Relaxed surfaces of Mo5O12 (R-3c)

Miller indices refer to the conventional cell with roughly a = 9.6 Å, c = 24.3 Å. A slab's termination, or an adsorbate's site, needn't be the most stable one. Unless it was free, the lattice is the bulk crystal's, which may come from another functional.

A (01-12) slab (20 Mo and 48 O atoms), relaxed in r2SCAN+U:
68
Lattice="9.5578 0 0 0 9.8338 0 0 0 28.2112" pbc="T T F"
O 5.441 2.154 7.296
O 8.897 7.076 7.296
Mo 6.137 1.625 8.744
O 7.906 1.961 8.74
Mo 8.202 6.543 8.743
O 6.432 6.875 8.739
O 8.471 4.775 8.926
O 5.872 9.69 8.929
Mo 9.499 3.061 9.323
Mo 4.841 7.977 9.323
O 1.097 1.347 9.559
O 1.665 4.211 9.632
O 3.684 6.264 9.559
O 3.118 9.128 9.634
O 5.355 2.478 10.108
O 8.982 7.395 10.109
Mo 2.095 0.344 10.62
Mo 2.686 5.261 10.619
O 9.082 3.124 11.288
O 5.257 8.039 11.288
O 3.115 1.383 11.621
O 1.665 6.3 11.619
O 3.695 4.276 11.684
O 1.085 9.193 11.683
Mo 4.78 2.554 12.085
Mo 0 7.47 12.085
O 5.854 0.792 12.45
O 6.504 3.637 12.543
O 8.484 5.709 12.451
O 7.835 8.555 12.544
Mo 8.233 3.973 12.613
Mo 6.106 8.89 12.613
O 4.144 2.58 14.078
O 8.923 3.425 14.134
O 0.637 7.497 14.077
O 5.416 8.342 14.134
Mo 3.454 2.032 15.599
Mo 1.327 6.949 15.598
O 1.725 2.368 15.668
O 3.056 7.284 15.667
O 3.705 0.296 15.761
O 1.075 5.213 15.761
Mo 0.001 3.452 16.126
Mo 4.779 8.369 16.126
O 8.474 1.729 16.527
O 5.864 6.646 16.528
O 7.894 4.622 16.591
O 6.444 9.539 16.592
O 4.303 2.881 16.924
O 0.478 7.8 16.923
Mo 7.465 0.745 17.592
Mo 6.874 5.662 17.592
O 0.576 3.527 18.103
O 4.203 8.444 18.103
O 6.443 1.794 18.579
O 7.897 6.711 18.578
O 5.876 4.658 18.653
O 8.463 9.575 18.652
Mo 4.72 2.945 18.889
Mo 0.062 7.862 18.888
O 3.692 1.23 19.285
O 1.093 6.149 19.282
O 3.127 4.045 19.471
Mo 1.358 4.38 19.467
O 1.653 8.964 19.472
Mo 3.423 9.296 19.468
O 0.662 3.851 20.915
O 4.118 8.763 20.916

A (11-23) slab (30 Mo and 72 O atoms), relaxed in r2SCAN+U:
102
Lattice="9.8338 0 0 4.6448 15.8897 0 0 0 27.5606" pbc="T T F"
O 6.834 3.316 7.732
O 9.726 2.99 8.026
O 10.763 8.632 7.989
O 3.962 9.488 8.148
O 11.974 13.859 8.126
Mo 1.67 2.688 8.63
O 2.864 4.159 8.784
Mo 8.06 3.197 8.888
O 8.789 10.384 8.964
O 6.003 11.08 9.185
O 2.11 0.904 9.266
Mo 9.863 8.996 9.366
O 9.487 13.165 9.38
O 3.01 7.01 9.469
Mo 4.95 9.661 9.501
Mo 7.765 12.048 9.457
Mo 11.234 13.524 9.612
O 6.7 13.87 9.626
O 6.024 8.216 9.722
O 8.097 4.693 9.831
O 8.836 7.562 9.778
O 7.789 1.781 9.911
O 5.317 5.448 9.926
Mo 3.549 5.482 9.93
Mo 7.105 6.549 10.025
Mo 6.219 15.389 10.333
O 12.04 12.123 10.372
O 14.306 15.427 10.477
O 11.381 14.96 10.691
O 10.898 9.461 10.751
O 3.989 9.938 10.986
O 7.818 11.734 11.442
Mo 8.02 0.429 11.479
O 2.961 5.172 11.568
Mo 12.131 10.694 11.855
O 6.951 15.519 11.918
O 7.066 6.427 12.023
O 9.447 1.783 12.283
O 6.519 1.372 12.546
O 10.392 11.529 12.741
Mo 8.688 11.859 12.999
O 13.263 12.096 13
O 13.019 14.985 13.047
O 4.46 3.293 13.147
O 12.173 9.255 13.408
O 1.567 3.492 13.509
Mo 3.13 4.854 13.581
O 8.514 13.529 13.573
Mo 5.316 1.861 13.738
O 4.721 6.205 13.719
Mo 6.487 6.388 13.706
Mo 10.236 2.203 13.81
Mo 13.708 13.567 13.845
O 5.64 13.749 13.834
O 4.151 0.572 14.039
O 11.682 6.424 13.979
Mo 7.233 15.1 13.969
O 8.024 10.699 14.142
O 1.258 0.772 14.402
O 7.177 4.97 14.504
O 6.932 7.858 14.551
Mo 11.508 8.095 14.552
O 9.804 8.425 14.808
O 9.032 2.693 15.002
O 6.105 2.282 15.266
O 13.129 13.528 15.528
O 3.411 4.433 15.633
Mo 8.065 9.259 15.695
O 7.402 14.784 15.983
Mo 7.531 3.635 16.071
O 2.544 8.222 16.109
O 6.375 10.016 16.564
O 9.299 10.492 16.799
O 8.815 4.992 16.86
O 5.89 4.525 17.073
Mo 4.143 4.564 17.217
O 8.158 7.83 17.178
Mo 13.093 13.404 17.526
O 7.763 2.282 17.637
O 5.047 14.507 17.625
Mo 6.814 14.473 17.621
O 12.1 15.259 17.721
O 4.341 11.739 17.832
O 11.364 12.388 17.769
O 3.663 6.083 17.924
Mo 8.962 6.429 17.938
Mo 5.414 10.292 18.05
Mo 2.597 7.905 18.093
O 7.353 12.944 18.08
O 10.709 6.787 18.171
Mo 10.335 10.957 18.183
O 3.608 3.16 18.286
O 4.359 8.874 18.364
O 11.406 9.568 18.588
Mo 7.492 0.867 18.662
O 7.5 15.794 18.769
Mo 4.048 1.377 18.923
O 8.222 6.095 19.425
O 6.402 10.462 19.403
O 5.826 1.075 19.524
O 9.435 11.325 19.56
O 8.718 0.749 19.818

A (21-31) slab (40 Mo and 96 O atoms), relaxed in r2SCAN+U:
136
Lattice="9.8338 0 0 -4.1006 21.102 0 0 0 29.201" pbc="T T F"
O 3.981 11.151 7.28
O 4.257 2.837 8.445
O 7.166 8.026 8.497
O -0.198 2.025 8.866
Mo 4.236 11.505 8.91
Mo 8.324 0.648 9.025
O 4.721 19.89 9.168
O 6.515 1.209 9.257
O 5.989 11.442 9.266
O 3.613 13.175 9.262
O 1.56 4.263 9.654
O -1.343 16.087 9.711
Mo 5.241 2.483 9.766
Mo 3.73 15.106 9.8
O 5.651 15.252 9.773
O 3.374 10.313 9.932
O 3.684 17.197 9.955
Mo 6.702 7.96 10.122
O 4.903 7.897 10.236
Mo 0.47 3.121 10.251
O 6.093 3.956 10.26
O -1.993 13.462 10.287
Mo 4.741 18.538 10.447
O -0.898 19.385 10.356
Mo -2.488 15.16 10.527
Mo 7.468 11.486 10.693
O 6.3 17.917 10.686
O 7.422 6.526 10.895
O 8.923 3.938 10.991
O 7.27 9.455 10.966
O 4.245 1.882 11.102
Mo 3.259 8.66 11.156
O 1.269 2.068 11.429
O 2.523 15.039 11.361
Mo 7.21 4.726 11.861
O 1.454 9.41 11.889
O -0.641 11.429 11.853
O 4.167 19.217 11.971
Mo -0.524 19.434 12.006
O 3.008 6.872 12.168
O 6.144 11.787 12.189
O 1.272 19.405 12.162
O -2.481 15.47 12.28
O 4.254 9.594 12.632
Mo 2.901 1.891 12.7
O 2.953 4.004 12.702
O 5.45 5.425 12.738
O -1.177 20.943 12.71
O 6.949 2.902 12.856
Mo 0.542 10.573 12.857
O -1.203 18.029 12.901
Mo 2.071 15.52 13.046
Mo 3.729 5.536 13.101
O 0.323 15.541 13.214
Mo 5.331 10.77 13.42
O 2.708 17.119 13.392
O 8.25 5.438 13.508
Mo 2.792 19.232 13.516
O 1.62 11.761 13.601
O 6.939 0.175 13.72
Mo -1.516 16.294 13.911
O 4.548 1.827 13.992
Mo 6.312 1.795 14.073
O -0.314 9.706 14.127
O 2.774 14.376 14.18
O 6.55 9.901 14.327
O 1.654 1.929 14.368
O 4.398 11.828 14.471
O -3.302 17.035 14.725
O 3.547 5.832 14.83
O 4.38 18.961 14.87
O -1.679 14.486 15.014
Mo -1.111 5.966 15.12
O 1.409 19.157 15.067
O 0.653 5.935 15.201
Mo 2.612 12.569 15.284
O 8.094 7.586 15.474
O -0.524 17.101 15.594
O 6.784 2.323 15.685
Mo -1.695 9.631 15.679
O -1.613 11.743 15.802
Mo 5.6 18.093 15.776
O 0.772 13.322 15.98
Mo 1.472 2.225 16.097
Mo -0.976 13.343 16.148
O 8.086 4.857 16.336
O 2.299 10.834 16.294
Mo 0.555 18.289 16.337
O -0.25 2.334 16.459
O 2.245 3.758 16.496
Mo 2.298 5.871 16.495
O 2.276 7.921 16.485
O -3.155 19.271 16.56
O 3.576 13.395 16.914
O 2.193 0.889 17.03
O -0.175 9.458 17.033
O 4.789 17.077 17.01
Mo 1.621 9.429 17.19
O 6.765 9.645 17.225
Mo 7.823 3.035 17.333
O 1.739 17.433 17.341
O -0.357 19.452 17.307
O 3.928 5.695 17.77
O -1.429 13.824 17.833
Mo -2.162 20.202 18.039
O 0.95 5.882 18.09
O 6.109 3.825 18.199
O 3.66 19.409 18.23
O 7.61 1.237 18.301
O 4.631 10.942 18.51
Mo 3.462 17.377 18.502
Mo 6.19 10.324 18.749
Mo 3.584 13.704 18.667
O 1.994 9.479 18.839
O 8.939 3.806 18.934
Mo 4.73 4.64 18.944
O 3.089 15.402 18.908
O -3.806 20.967 18.958
Mo 4.229 20.904 19.073
O 7.245 11.666 19.241
O -2.279 18.548 19.261
Mo -0.042 5.279 19.429
O 5.278 13.61 19.42
Mo -2.635 13.757 19.395
O 3.642 3.497 19.542
O 2.438 12.776 19.481
O 8.519 6.551 19.944
O -2.519 15.687 19.935
O 4.939 17.422 19.932
O 6.211 8.972 20.028
Mo 6.709 7.112 20.172
O 5.398 5.733 20.331
Mo -3.14 17.358 20.285
O 0.947 4.921 20.746
O 3.767 20.839 20.699
O -2.883 17.713 21.914

A (10-14) slab (30 Mo and 72 O atoms), relaxed in r2SCAN+U:
102
Lattice="9.5578 0 0 0 13.7133 0 0 0 28.6487" pbc="T T F"
O 8.908 7.123 7.348
O 0.643 0.268 7.352
O 0.297 3.191 7.377
O 9.287 10.041 7.38
O 2.88 2.035 7.525
O 6.691 8.914 7.53
Mo 9.276 5.152 7.584
Mo 0.292 12.008 7.585
Mo 1.279 1.83 8.017
Mo 8.291 8.69 8.018
O 7.496 4.562 8.075
O 2.074 11.429 8.078
O 5.648 2.422 8.746
O 3.915 9.279 8.741
O 1.086 5.428 8.991
O 8.481 12.276 8.994
Mo 6.739 3.524 9.407
Mo 2.831 10.385 9.407
O 1.208 1.822 9.804
O 8.366 8.677 9.805
O 8.025 2.636 10.256
O 1.545 9.501 10.259
O 5.912 4.591 10.562
O 3.665 11.448 10.56
Mo 1.379 5.52 10.772
Mo 8.192 12.376 10.775
O 3.105 5.504 11.081
O 6.467 12.367 11.085
O 8.952 0.118 11.407
O 0.626 6.977 11.409
Mo 0.034 2.105 11.498
O 0.631 4.118 11.521
Mo 9.537 8.961 11.5
O 8.936 10.973 11.526
O 4.162 0.147 12.193
Mo 4.79 5.024 12.224
O 5.405 7.005 12.191
Mo 4.783 11.881 12.225
O 4.174 3.027 12.328
O 5.402 9.886 12.327
O 1.678 1.6 12.657
O 7.893 8.451 12.657
Mo 3.419 1.556 12.954
Mo 6.152 8.412 12.953
O 8.441 2.502 13.193
O 1.129 9.357 13.196
O 6.422 4.553 13.428
O 3.149 11.407 13.426
O 3.671 5.395 13.949
O 5.899 12.253 13.951
Mo 7.451 3.428 14.324
Mo 2.12 10.285 14.324
O 3.671 1.462 14.7
O 5.899 8.317 14.698
O 6.422 2.304 15.22
O 3.149 9.163 15.223
O 8.441 4.355 15.455
O 1.129 11.213 15.453
Mo 3.419 5.3 15.694
Mo 6.152 12.158 15.696
O 1.678 5.256 15.991
O 7.893 12.119 15.991
O 4.174 3.829 16.32
O 5.402 10.684 16.321
Mo 4.79 1.833 16.425
Mo 4.783 8.689 16.424
O 4.162 6.71 16.456
O 5.405 13.565 16.458
O 0.631 2.738 17.128
O 8.936 9.597 17.122
Mo 9.537 11.609 17.149
Mo 0.034 4.752 17.151
O 8.952 6.739 17.242
O 0.626 13.593 17.239
O 3.105 1.352 17.567
O 6.467 8.203 17.563
Mo 1.379 1.337 17.876
Mo 8.192 8.194 17.874
O 5.912 2.265 18.087
O 3.665 9.122 18.089
O 8.025 4.22 18.393
O 1.545 11.069 18.39
O 1.208 5.035 18.845
O 8.366 11.893 18.844
Mo 6.739 3.332 19.241
Mo 2.831 10.185 19.242
O 1.086 1.428 19.657
O 8.481 8.294 19.655
O 5.648 4.435 19.902
O 3.915 11.291 19.908
O 7.496 2.295 20.574
Mo 1.279 5.026 20.631
O 2.074 9.141 20.57
Mo 8.291 11.88 20.63
Mo 9.276 1.705 21.065
O 2.88 4.822 21.124
Mo 0.292 8.562 21.064
O 6.691 11.656 21.118
O 0.297 3.666 21.271
O 0.643 6.588 21.296
O 9.287 10.529 21.268
O 8.908 13.447 21.301

A (0001) slab (20 Mo and 48 O atoms), relaxed in r2SCAN+U:
68
Lattice="9.5578 0 0 -4.7789 8.2773 0 0 0 29.6572" pbc="T T F"
O 4.792 0.982 7.528
O 3.233 3.636 7.528
O 6.312 3.66 7.528
Mo 0 0 7.895
O 7.689 0.431 7.93
O 1.308 1.403 7.93
O 5.34 6.443 7.93
Mo 5.954 0.455 8.638
Mo 2.196 2.894 8.638
Mo 6.187 4.928 8.638
O 0.973 4.088 9.075
O -1.725 5.391 9.075
O 0.752 7.076 9.075
O 5.861 1.458 10.099
O 3.111 2.473 10.099
O 5.365 4.346 10.099
Mo 0 5.518 10.195
Mo 4.779 2.759 11.324
O -0.654 3.96 11.406
O 1.677 5.731 11.406
O -1.023 6.864 11.406
O 4.166 1.181 12.535
O 6.452 3.017 12.535
O 3.719 4.079 12.535
Mo -1.374 3.19 12.819
Mo 2.703 5.492 12.819
Mo -1.329 7.872 12.819
O -0.608 1.613 13.054
O 3.686 6.944 13.054
O -3.077 7.997 13.054
Mo 0 0 14.21
O -1.104 4.216 14.234
O 1.68 5.213 14.234
O -0.576 7.125 14.234
O 7.878 0.308 15.419
O 1.106 1.301 15.419
Mo 0 5.518 15.443
O 5.353 6.668 15.419
O 0.611 3.905 16.599
O -1.703 5.796 16.599
O 1.092 6.854 16.599
Mo 6.855 0.027 16.834
Mo 1.375 2.328 16.834
Mo 6.107 5.923 16.834
O 5.84 1.44 17.12
O 3.106 2.5 17.12
O 5.391 4.338 17.12
O 0.653 1.558 18.246
O -3.756 6.933 18.246
O 3.103 8.063 18.246
Mo 4.779 2.759 18.332
Mo 0 0 19.457
O 4.194 1.172 19.557
O 6.446 3.047 19.557
O 3.696 4.059 19.557
O 1.726 0.126 20.577
O 8.586 1.432 20.577
O 4.025 6.719 20.577
Mo 3.371 0.589 21.017
Mo 7.362 2.625 21.017
Mo 3.604 5.064 21.017
O -1.308 4.115 21.726
O 1.869 5.087 21.726
O -0.561 7.352 21.726
Mo 0 5.518 21.76
O 3.243 1.858 22.127
O 6.327 1.88 22.127
O 4.766 4.54 22.127
